Relaxed structures: Pnma YScO3(100) on I-42d CuGaS2(110)

2 cells of YScO3(100) on 2 of CuGaS2(110), with [010] along [1-10]; the film is strained by −3.4% and −4.9% in the plane and +3.1% along its normal. The learned potential PET-MAD placed the film on the substrate, for up to three pairs of terminations. DFT then relaxed up to 6 Å on each side of the interface, with the rest of the substrate held and the rest of the film rigid, and the same atoms of each slab alone.

The interface (24 Cu, 24 Ga, 84 O, 48 S, 28 Sc and 28 Y atoms), relaxed in r2SCAN+rVV10:
236
Lattice="4.3727 6.0972 0 -8.5019 6.0972 0 0 0 56" pbc="T T F"
S -3.189 2.337 6.925
S -5.254 8.434 6.925
S -7.486 5.406 7.25
S -1.048 5.406 7.25
Cu -1.369 3.237 7.779
Ga -5.573 6.471 7.77
Ga 0.864 6.471 7.77
Cu -3.434 9.334 7.779
Cu -6.149 8.968 8.947
Cu 0.289 8.968 8.947
S -4.242 5.25 9.125
S 2.195 5.25 9.125
Ga -2.126 6.092 9.122
Ga 4.312 6.092 9.122
S 0.088 2.283 9.158
S -1.976 8.38 9.158
S -3.174 2.287 10.991
Ga -1.013 3.061 11.001
S -7.455 5.346 11.008
S -1.018 5.346 11.008
Cu -5.294 6.093 10.987
Cu 1.143 6.093 10.987
S -5.239 8.384 10.991
Ga -3.078 9.158 11.001
Cu 0 0 12.877
S 0.029 2.285 12.879
Ga -4.251 3.049 12.877
Ga 2.186 3.049 12.877
S -4.22 5.337 12.876
S 2.218 5.337 12.876
Cu -2.065 6.097 12.877
S -2.035 8.382 12.879
S -3.187 2.288 14.755
Cu -1.032 3.049 14.753
S -1.003 5.334 14.751
Ga -5.283 6.097 14.753
Ga 1.154 6.097 14.753
S -5.252 8.385 14.755
Cu -3.097 9.146 14.753
S -3.067 11.431 14.751
Ga 0 0 16.629
S 0.031 2.288 16.627
Cu -4.251 3.049 16.629
Cu 2.186 3.049 16.629
S -4.221 5.334 16.631
S 2.216 5.334 16.631
Ga -2.065 6.097 16.629
S -2.033 8.385 16.627
Ga -1.032 3.049 18.505
S -7.438 5.337 18.506
S -1.001 5.337 18.506
Cu -5.283 6.097 18.505
Cu 1.154 6.097 18.505
S -5.254 8.382 18.503
S 1.183 8.382 18.503
Ga -3.097 9.146 18.505
Cu 0 0 20.38
S 0.029 2.285 20.382
Ga -4.251 3.049 20.38
Ga 2.186 3.049 20.38
S -4.22 5.337 20.379
S 2.218 5.337 20.379
Cu -2.065 6.097 20.38
S -2.035 8.382 20.382
S -3.187 2.288 22.258
Cu -1.032 3.049 22.256
S -1.003 5.334 22.255
Ga -5.283 6.097 22.256
Ga 1.154 6.097 22.256
S -5.252 8.385 22.258
Cu -3.097 9.146 22.256
S -3.067 11.431 22.255
Ga 0.005 0.011 24.143
Cu -4.229 3.071 24.142
S 2.227 5.314 24.099
Ga -2.078 6.094 24.131
S -1.996 8.384 24.06
Cu -6.308 9.129 24.149
S 0.031 2.301 24.15
S -4.239 5.35 24.166
Cu 1.086 6.077 25.885
Ga -3.095 9.183 25.88
Ga -1.043 3.067 26.017
S -1.058 5.344 26.041
S -7.459 5.371 26.046
S -5.223 8.346 26.011
S 1.197 8.362 26.008
Cu -5.27 6.059 26.105
S -2.12 8.367 27.708
S 2.068 5.479 27.807
Ga 0.033 9.027 27.84
Ga -6.098 9.414 27.811
S 0.137 2.414 27.943
Cu -2.249 6.106 27.851
Cu 4.213 6.193 27.873
S -4.393 5.235 28.107
O 0.664 8.502 29.535
O -5.503 8.882 29.521
O -1.239 5.821 29.666
O -3.537 11.566 29.673
Y -7.348 7.562 30.328
Y -3.013 4.592 30.372
Sc 0.159 4.622 30.43
Sc -6.328 4.57 30.508
O -2.478 8.789 30.491
Sc 2.225 7.571 30.562
Sc -4.104 7.73 30.581
O 1.725 5.722 30.659
O -1.361 3.315 30.814
O -5.642 6.457 30.902
Y -5.048 10.664 31.047
Y -0.861 7.531 31.054
O -0.482 0.952 31.731
O 1.179 3.219 31.719
O -4.685 4.045 31.744
O -3.073 6.34 31.736
O 1.251 7.836 32.347
O -4.623 8.604 32.346
O -0.417 5.462 32.382
O -2.943 10.892 32.391
Y -0.847 3.017 33.027
Y -5.125 6.018 33.061
O 2.833 4.962 33.223
O -1.442 8.017 33.208
Sc -4.185 3.059 33.528
Sc -8.427 6.119 33.538
Sc -1.995 6.108 33.548
Sc -6.25 9.157 33.514
O -2.528 4.178 33.829
O -6.766 7.233 33.843
Y 1.148 6.143 33.913
Y -3.098 9.229 33.938
O -1.002 1.388 34.625
O 0.63 3.659 34.62
O -5.262 4.409 34.637
O -3.636 6.686 34.636
O -0.939 5.946 35.333
O 0.692 8.215 35.333
O -5.19 8.994 35.333
O -3.559 11.264 35.333
Y 1.086 1.59 36.006
Y -3.165 4.639 36.006
O 1.785 5.706 36.106
O -2.466 8.755 36.106
Sc -2.051 1.533 36.451
Sc -6.301 4.582 36.451
Sc 0.135 4.583 36.451
Sc -4.116 7.632 36.451
O -1.513 3.457 36.797
O -5.764 6.506 36.797
Y -0.814 7.576 36.892
Y -5.065 10.624 36.892
O -0.417 0.946 37.564
O 1.21 3.22 37.566
O -4.668 3.995 37.564
O -3.041 6.268 37.566
O -0.357 5.52 38.282
O 1.272 7.79 38.28
O -4.608 8.569 38.282
O -2.979 10.839 38.28
Y -0.874 3.001 38.954
Y -5.125 6.05 38.954
O 2.8 4.982 39.05
O -1.451 8.031 39.05
Sc -4.174 3.059 39.393
Sc -8.425 6.107 39.393
Sc -1.989 6.106 39.394
Sc -6.24 9.155 39.394
O -2.526 4.182 39.74
O -6.777 7.231 39.74
Y 1.147 6.162 39.839
Y -3.104 9.211 39.839
O -0.995 1.373 40.513
O 0.631 3.645 40.511
O -5.246 4.422 40.513
O -3.62 6.694 40.511
O -0.939 5.946 41.225
O 0.692 8.215 41.225
O -5.19 8.994 41.225
O -3.559 11.264 41.225
Y 1.086 1.59 41.898
Y -3.165 4.639 41.898
O 1.785 5.706 41.997
O -2.466 8.755 41.997
Sc -2.051 1.533 42.342
Sc -6.301 4.582 42.342
Sc 0.135 4.583 42.343
Sc -4.116 7.632 42.343
O -1.513 3.457 42.688
O -5.764 6.506 42.688
Y -0.814 7.576 42.783
Y -5.065 10.624 42.783
O -0.417 0.946 43.455
O 1.21 3.22 43.457
O -4.668 3.995 43.455
O -3.041 6.268 43.457
O -0.35 5.529 44.142
O 1.273 7.789 44.143
O -4.601 8.577 44.142
O -2.978 10.838 44.143
Y -0.867 2.993 44.821
Y -5.118 6.041 44.821
O 2.804 4.978 44.984
O -1.447 8.026 44.984
Sc -4.145 3.054 45.278
Sc -8.396 6.102 45.278
Sc -1.976 6.079 45.276
Sc -6.227 9.128 45.276
O -2.5 4.165 45.649
O -6.751 7.213 45.649
Y 1.123 6.183 45.744
Y -3.128 9.232 45.744
O -1.01 1.354 46.372
O 0.64 3.653 46.373
O -5.261 4.402 46.372
O -3.611 6.701 46.373
O -0.87 5.895 47.025
O 0.758 8.162 47.024
O -5.121 8.944 47.025
O -3.493 11.21 47.024
Y -3.054 4.563 47.892
Y -7.305 7.612 47.892
O 1.574 5.861 48.092
O -2.677 8.91 48.092
Sc -1.869 1.559 48.169
Sc 0.17 4.405 48.168
Sc -6.12 4.608 48.169
Sc -4.081 7.454 48.168
Y -0.938 7.661 48.454
Y -5.189 10.71 48.454
O -1.46 3.42 48.702
O -5.711 6.468 48.702
O -0.402 0.545 49.063
O 1.601 3.34 49.063
O -4.653 3.594 49.063
O -2.65 6.388 49.063

The strained slab of Pnma YScO3(100) alone (84 O, 28 Sc and 28 Y atoms), relaxed in r2SCAN+rVV10:
140
Lattice="4.3727 6.0972 0 -8.5019 6.0972 0 0 0 33.6" pbc="T T F"
O -1.345 5.838 7.133
O 0.658 8.629 7.13
O -5.595 8.885 7.132
O -3.595 11.678 7.132
O 1.716 5.755 7.493
O -2.534 8.804 7.493
Y -3.061 4.565 7.73
Y -7.312 7.614 7.73
Sc 0.084 4.773 8.019
Sc 2.125 7.615 8.017
Sc -4.165 7.82 8.019
Sc -2.127 10.665 8.017
O -1.311 3.31 8.086
O -5.562 6.358 8.086
Y -0.938 7.662 8.307
Y -5.192 10.708 8.307
O -0.507 1.012 9.162
O 1.124 3.286 9.161
O -4.759 4.059 9.161
O -3.129 6.333 9.163
O -0.391 5.52 9.819
O 1.259 7.824 9.815
O -4.641 8.571 9.817
O -2.99 10.874 9.816
Y -0.873 2.996 10.445
Y -5.125 6.043 10.445
O 2.751 5.013 10.546
O -1.5 8.061 10.547
Sc -4.227 3.075 10.913
Sc -8.478 6.125 10.913
Sc -2.026 6.146 10.915
Sc -6.276 9.194 10.915
O -2.555 4.2 11.201
O -6.805 7.25 11.201
Y 1.118 6.183 11.378
Y -3.132 9.233 11.378
O -1.027 1.388 12.045
O 0.599 3.655 12.044
O -5.279 4.435 12.044
O -3.653 6.703 12.045
O -0.963 5.96 12.739
O 0.668 8.229 12.739
O -5.214 9.008 12.739
O -3.583 11.278 12.739
Y 1.062 1.604 13.412
Y -3.189 4.653 13.412
O 1.76 5.72 13.512
O -2.491 8.769 13.512
Sc -2.075 1.547 13.857
Sc -6.326 4.596 13.857
Sc 0.11 4.597 13.857
Sc -4.141 7.645 13.857
O -1.538 3.471 14.202
O -5.789 6.519 14.202
Y -0.838 7.59 14.297
Y -5.089 10.638 14.297
O -0.442 0.96 14.97
O 1.186 3.234 14.972
O -4.693 4.009 14.97
O -3.065 6.282 14.972
O -0.381 5.534 15.687
O 1.248 7.804 15.686
O -4.632 8.583 15.687
O -3.003 10.853 15.686
Y -0.898 3.015 16.36
Y -5.149 6.064 16.36
O 2.776 4.996 16.456
O -1.475 8.045 16.456
Sc -4.199 3.072 16.799
Sc -8.449 6.121 16.799
Sc -2.014 6.12 16.8
Sc -6.265 9.169 16.8
O -2.55 4.196 17.146
O -6.801 7.245 17.146
Y 1.122 6.176 17.245
Y -3.129 9.225 17.245
O -1.02 1.387 17.919
O 0.606 3.659 17.917
O -5.271 4.435 17.919
O -3.645 6.707 17.917
O -0.963 5.96 18.63
O 0.668 8.229 18.631
O -5.214 9.008 18.63
O -3.583 11.278 18.631
Y 1.062 1.604 19.303
Y -3.189 4.653 19.303
O 1.76 5.72 19.403
O -2.491 8.769 19.403
Sc -2.075 1.547 19.748
Sc -6.326 4.596 19.748
Sc 0.11 4.597 19.748
Sc -4.141 7.645 19.748
O -1.538 3.471 20.094
O -5.789 6.519 20.094
Y -0.838 7.59 20.189
Y -5.089 10.638 20.189
O -0.442 0.96 20.861
O 1.186 3.234 20.863
O -4.693 4.009 20.861
O -3.065 6.282 20.863
O -0.375 5.542 21.548
O 1.249 7.803 21.549
O -4.626 8.591 21.548
O -3.002 10.852 21.549
Y -0.892 3.006 22.227
Y -5.143 6.055 22.227
O 2.78 4.991 22.39
O -1.471 8.04 22.39
Sc -4.17 3.067 22.683
Sc -8.421 6.116 22.683
Sc -2.001 6.093 22.682
Sc -6.252 9.142 22.682
O -2.524 4.178 23.055
O -6.775 7.227 23.055
Y 1.099 6.197 23.15
Y -3.153 9.246 23.15
O -1.034 1.367 23.778
O 0.615 3.667 23.779
O -5.285 4.416 23.778
O -3.636 6.715 23.779
O -0.894 5.909 24.431
O 0.733 8.176 24.43
O -5.145 8.957 24.431
O -3.518 11.224 24.43
Y -3.079 4.577 25.298
Y -7.329 7.626 25.298
O 1.549 5.875 25.497
O -2.702 8.924 25.497
Sc -1.894 1.573 25.575
Sc 0.145 4.419 25.574
Sc -6.145 4.622 25.575
Sc -4.106 7.468 25.574
Y 3.289 4.626 25.86
Y -0.962 7.675 25.86
O -1.485 3.433 26.108
O -5.736 6.482 26.108
O -0.427 0.559 26.469
O 1.576 3.353 26.469
O -4.678 3.608 26.469
O -2.675 6.402 26.469
